Relaxed structures: P4/nmm HfSiS(001) on Fm-3m Cu(110)

3 cells of HfSiS(001) on 4 of Cu(110), with [110] along [1-10]; the film is strained by +1.6% and −4.3% in the plane and +1.6% along its normal. The learned potential PET-MAD placed the film on the substrate, for up to three pairs of terminations. DFT then relaxed up to 6 Å on each side of the interface, with the rest of the substrate held and the rest of the film rigid, and the same atoms of each slab alone.

The interface (40 Cu, 12 Hf, 12 S and 12 Si atoms), relaxed in r2SCAN+rVV10:
76
Lattice="-5.0479 0 0 -2.5239 -7.1388 0 0 0 40.32" pbc="T T F"
Cu -6.306 -5.356 6.536
Cu -3.782 -5.356 6.536
Cu -3.782 -1.787 6.536
Cu -1.258 -1.787 6.536
Cu -5.044 -3.571 7.671
Cu -2.52 -3.571 7.671
Cu -5.044 -0.002 7.671
Cu -2.52 -0.002 7.671
Cu -6.305 -5.354 8.969
Cu -3.781 -5.354 8.969
Cu -3.781 -1.784 8.969
Cu -1.257 -1.784 8.969
Cu -5.046 -3.57 10.204
Cu -2.523 -3.57 10.204
Cu -5.046 0 10.204
Cu -2.523 0 10.204
Cu -6.31 -5.354 11.442
Cu -3.786 -5.354 11.442
Cu -3.786 -1.785 11.442
Cu -1.262 -1.785 11.442
Cu -5.045 -3.568 12.716
Cu -2.532 -3.57 12.716
Cu -2.527 0 12.721
Cu -0.003 0.001 12.723
Cu -6.315 -5.353 13.959
Cu -3.794 -5.362 13.964
Cu -3.789 -1.775 13.965
Cu -1.268 -1.784 13.959
Cu -5.056 -7.137 15.246
Cu -2.532 -7.137 15.245
Cu -5.062 -3.564 15.224
Cu -2.526 -3.572 15.224
Cu -6.319 -5.386 16.483
Cu -3.797 -5.353 16.473
Cu -3.796 -1.782 16.473
Cu -1.274 -1.748 16.483
Cu -5.047 -3.559 17.659
Cu -2.548 -3.576 17.659
Cu -5.059 -7.136 17.778
Cu -2.536 -7.136 17.772
S -3.802 -5.963 19.539
S -3.799 -1.15 19.54
S -1.276 -3.557 19.57
Hf -3.801 -3.557 20.549
Hf -6.326 -5.947 20.579
Hf -1.276 -1.166 20.579
Si -5.063 -7.126 22.698
Si -2.539 -7.126 22.69
Si -5.059 -4.745 22.682
Si -2.542 -4.746 22.691
Si -5.059 -2.367 22.691
Si -2.542 -2.367 22.682
Hf -3.801 -5.936 24.848
Hf -1.277 -3.556 24.848
Hf -3.801 -1.177 24.848
S -6.325 -5.936 25.773
S -3.801 -3.556 25.773
S -1.277 -1.177 25.773
S -3.799 -5.936 27.739
S -1.275 -3.556 27.739
S -3.799 -1.176 27.739
Hf -6.324 -5.936 28.664
Hf -3.8 -3.557 28.664
Hf -1.276 -1.177 28.664
Si -5.062 -7.125 30.799
Si -2.539 -7.124 30.798
Si -5.063 -4.744 30.798
Si -2.539 -4.745 30.799
Si -5.062 -2.366 30.799
Si -2.539 -2.365 30.798
Hf -3.8 -5.935 32.923
Hf -1.276 -3.555 32.923
Hf -3.8 -1.175 32.923
S -6.325 -5.935 33.931
S -3.801 -3.556 33.931
S -1.277 -1.176 33.931

The strained slab of P4/nmm HfSiS(001) alone (12 Hf, 12 S and 12 Si atoms), relaxed in r2SCAN+rVV10:
36
Lattice="-5.0479 0 0 -2.5239 -7.1388 0 0 0 28" pbc="T T F"
S -3.802 -5.933 6.758
S -1.278 -3.553 6.758
S -3.802 -1.173 6.758
Hf -6.326 -5.933 7.8
Hf -3.802 -3.553 7.8
Hf -1.278 -1.173 7.8
Si -5.064 -7.122 9.935
Si -2.54 -7.122 9.931
Si -5.064 -4.743 9.931
Si -2.54 -4.743 9.935
Si -5.064 -2.363 9.935
Si -2.54 -2.363 9.931
Hf -3.802 -5.933 12.091
Hf -1.278 -3.553 12.091
Hf -3.802 -1.173 12.091
S -6.326 -5.932 13.016
S -3.802 -3.553 13.016
S -1.278 -1.173 13.016
S -3.8 -5.932 14.982
S -1.276 -3.553 14.982
S -3.8 -1.173 14.982
Hf -6.325 -5.933 15.907
Hf -3.801 -3.553 15.907
Hf -1.277 -1.174 15.907
Si -5.063 -7.122 18.042
Si -2.54 -7.121 18.041
Si -5.064 -4.741 18.041
Si -2.539 -4.742 18.042
Si -5.063 -2.363 18.042
Si -2.54 -2.361 18.041
Hf -3.801 -5.931 20.166
Hf -1.277 -3.552 20.166
Hf -3.801 -1.172 20.166
S -6.326 -5.932 21.174
S -3.802 -3.552 21.174
S -1.278 -1.173 21.174
